Relaxed structures: Fm-3m RbF(100) on P-4m2 Si3Ge(110) [diamond structure (100)]

2 cells of RbF(100) on 1 of Si3Ge(110), with [010] along [1-10]; the film is strained by −1.7% and −2.1% in the plane and +1.0% along its normal. The learned potential PET-MAD placed the film on the substrate, for up to three pairs of terminations. DFT then relaxed up to 6 Å on each side of the interface, with the rest of the substrate held and the rest of the film rigid, and the same atoms of each slab alone.

The interface (14 F, 9 Ge, 4 H, 14 Rb and 27 Si atoms), relaxed in r2SCAN+rVV10:
68
Lattice="5.4703 0 0 0 5.496 0 0 0 57.6" pbc="T T F"
H 3.181 0.549 6.592
H 4.9 2.248 6.586
Si 4.038 1.404 7.459
H 0.775 4.768 7.838
H 1.963 3.562 7.972
Ge 5.4 0.074 8.82
Si 2.776 2.713 8.878
Si 1.348 1.402 10.193
Si 4.125 4.102 10.193
Si 0.007 2.755 11.573
Ge 2.729 5.493 11.557
Si 4.098 1.408 12.927
Si 1.374 4.09 12.937
Ge 0 0 14.301
Si 2.735 2.748 14.301
Si 1.368 1.401 15.668
Si 4.103 4.095 15.668
Ge 2.735 0 17.036
Si 0 2.748 17.036
Si 4.103 1.401 18.404
Si 1.368 4.095 18.404
Ge 0 0 19.771
Si 2.735 2.748 19.771
Si 1.368 1.401 21.139
Si 4.103 4.095 21.139
Ge 2.735 0 22.506
Si 0 2.748 22.506
Si 4.103 1.401 23.874
Si 1.368 4.095 23.874
Ge 0 0 25.241
Si 2.735 2.748 25.241
Si 1.372 1.401 26.63
Si 4.101 4.093 26.603
Si 5.456 2.76 27.979
Ge 2.749 5.479 27.992
Si 4.121 1.397 29.393
Si 1.347 4.098 29.391
Si 2.509 2.52 30.766
Ge 0.276 0.267 30.858
Si 4.143 4.05 31.399
F 4.159 4.002 33.216
Rb 4.108 1.269 33.844
Rb 1.408 4.007 33.846
F 1.378 1.263 34.376
F 4.163 1.222 36.847
F 1.449 3.977 36.845
Rb 4.182 3.97 36.885
Rb 1.431 1.228 36.957
F 1.465 1.205 39.71
Rb 4.201 1.205 39.71
Rb 1.465 3.953 39.71
F 4.201 3.953 39.71
Rb 1.465 1.205 42.533
F 4.201 1.205 42.533
F 1.465 3.953 42.533
Rb 4.201 3.953 42.533
F 1.465 1.205 45.356
Rb 4.201 1.205 45.356
Rb 1.465 3.953 45.356
F 4.201 3.953 45.356
Rb 1.473 1.212 48.173
F 4.204 1.211 48.207
F 1.468 3.959 48.207
Rb 4.208 3.96 48.173
F 1.463 1.205 50.948
F 4.198 3.953 50.948
Rb 4.199 1.206 51.008
Rb 1.464 3.954 51.008

The strained slab of Fm-3m RbF(100) alone (14 F and 14 Rb atoms), relaxed in r2SCAN+rVV10:
28
Lattice="5.4703 0 0 0 5.496 0 0 0 30.24" pbc="T T F"
Rb 4.179 1.231 6.644
Rb 1.444 3.979 6.644
F 1.443 1.23 6.705
F 4.178 3.978 6.705
Rb 1.445 1.23 9.482
F 4.178 1.231 9.451
F 1.443 3.979 9.451
Rb 4.18 3.978 9.482
F 1.446 1.23 12.298
Rb 4.181 1.23 12.298
Rb 1.446 3.978 12.298
F 4.181 3.978 12.298
Rb 1.446 1.23 15.121
F 4.181 1.23 15.121
F 1.446 3.978 15.121
Rb 4.181 3.978 15.121
F 1.446 1.23 17.943
Rb 4.181 1.23 17.943
Rb 1.446 3.978 17.943
F 4.181 3.978 17.943
Rb 1.453 1.237 20.761
F 4.184 1.236 20.794
F 1.449 3.984 20.794
Rb 4.188 3.985 20.761
F 1.443 1.23 23.535
F 4.178 3.977 23.535
Rb 4.179 1.23 23.596
Rb 1.444 3.978 23.596
